Relaxed structures from a DFT study of the aqueous cleavage of the Si-O bond of Si(OH)2F-OSi(OH)3 (a cluster model of SiO2) by H2F3⁻; 3 further explicit waters

They can include metastable forms and fragments. Learned potentials proposed many of the starting structures.

The reactants' complex (4 F, 13 H, 9 O and 2 Si atoms, charge -1, singlet), relaxed in B3LYP-D4 in a continuum of water:
28
pbc="F F F"
O -0.748 0.606 1.478
Si -2.044 0.607 0.472
O -3.454 0.874 1.251
O -1.846 1.78 -0.637
O -2.214 -0.869 -0.188
Si -1.617 -2.229 -0.837
O -0.737 -1.943 -2.161
O -0.892 -3.134 0.294
F -2.871 -3.09 -1.355
F 0.426 -1.615 1.882
F 3.266 1 1.297
F 1.389 -0.588 -1.799
O 1.285 2.231 0.914
O 0.686 1.883 -1.614
O 2.338 -1.141 0.397
H -0.313 -0.274 1.71
H -3.593 1.731 1.682
H -0.961 1.865 -1.073
H 0.114 -1.417 -2.058
H -0.366 -2.629 0.98
H 2.774 -0.291 0.76
H 0.988 0.942 -1.774
H 2.239 1.67 1.116
H 0.527 1.658 1.234
H 1.161 2.236 -0.085
H 0.97 2.412 -2.375
H 1.55 -1.36 1.029
H 1.943 -0.913 -0.54

The products' complex (4 F, 13 H, 9 O and 2 Si atoms, charge -1, singlet), relaxed in B3LYP-D4 in a continuum of water:
28
pbc="F F F"
O 2.378 -0.133 1.235
Si 1.843 1.4 1.197
O 2.398 2.05 2.596
O 2.442 2.306 -0.029
O 0.206 1.449 1.058
Si -0.276 0.332 -2.621
O 0.482 -1.154 -2.728
O -1.099 0.78 -1.226
F -1.718 -0.278 -3.263
F -0.188 1.402 -3.858
F 1.181 0.982 -2.003
F -3.067 -0.362 -0.423
O 1.049 -2.01 -0.091
O -1.029 -0.099 2.824
O -1.514 -2.102 1.019
H 1.875 -0.831 0.721
H 2.312 3.006 2.726
H 2.101 2.04 -0.907
H -0.076 -1.851 -3.105
H -2.259 0.139 -0.791
H -1.916 -2.954 1.246
H -1.877 0.244 3.147
H 0.919 -1.754 -1.03
H 0.14 -2.083 0.279
H -0.307 0.908 1.729
H -1.259 -0.887 2.275
H -0.57 1.091 -0.445
H -2.174 -1.629 0.468

An intermediate (4 F, 13 H, 9 O and 2 Si atoms, charge -1, singlet), relaxed in B3LYP-D4 in a continuum of water:
28
pbc="F F F"
O -0.588 1.061 1.603
Si -1.832 0.704 0.586
O -3.263 0.637 1.386
O -1.929 1.921 -0.497
O -1.665 -0.762 -0.068
Si -0.784 -1.683 -1.136
O -1.109 -1.559 -2.77
O 0.457 -2.645 -0.514
F -1.889 -2.991 -0.97
F 0.484 -0.89 3.003
F 3.27 0.57 0.588
F 0.405 -0.442 -1.334
O 1.607 2.269 0.554
O 0.419 2.15 -1.897
O 2.026 -1.655 1.39
H -0.231 0.339 2.179
H -3.533 1.411 1.902
H -1.139 2.118 -1.053
H -1.788 -2.178 -3.072
H 0.164 -3.532 -0.257
H 2.511 -0.866 1.045
H 0.497 1.174 -1.976
H 2.531 1.336 0.565
H 0.811 1.883 1.007
H 1.31 2.383 -0.382
H 0.567 2.52 -2.78
H 1.205 -1.253 2.267
H 1.487 -2.021 0.63

An intermediate (4 F, 13 H, 9 O and 2 Si atoms, charge -1, singlet), relaxed in B3LYP-D4 in a continuum of water:
28
pbc="F F F"
O 2.159 -0.208 -0.66
Si 0.702 -0.245 -1.39
O 0.117 -1.753 -1.554
O 0.897 0.484 -2.831
O -0.377 0.63 -0.458
Si -2.19 1.199 -0.818
O -1.77 1.045 -2.417
O -2.78 -0.04 0.077
F -1.763 2.558 -0.023
F -3.716 1.813 -1.151
F 0.665 -1.625 2.514
F 2.547 -1.981 1.244
O -1.221 -2.206 0.749
O 0.274 0.948 1.921
O 2.762 1.841 1.196
H 2.361 -0.907 0.014
H -0.389 -2.09 -0.77
H 0.049 0.839 -3.163
H -2.481 1.247 -3.044
H 1.674 -1.831 1.861
H -0.108 0.78 0.566
H -2.181 -0.767 0.365
H -0.563 -2.064 1.476
H -1.702 -3.018 0.968
H 1.173 1.349 1.83
H 0.425 0.029 2.252
H 2.759 2.734 0.82
H 2.678 1.239 0.426
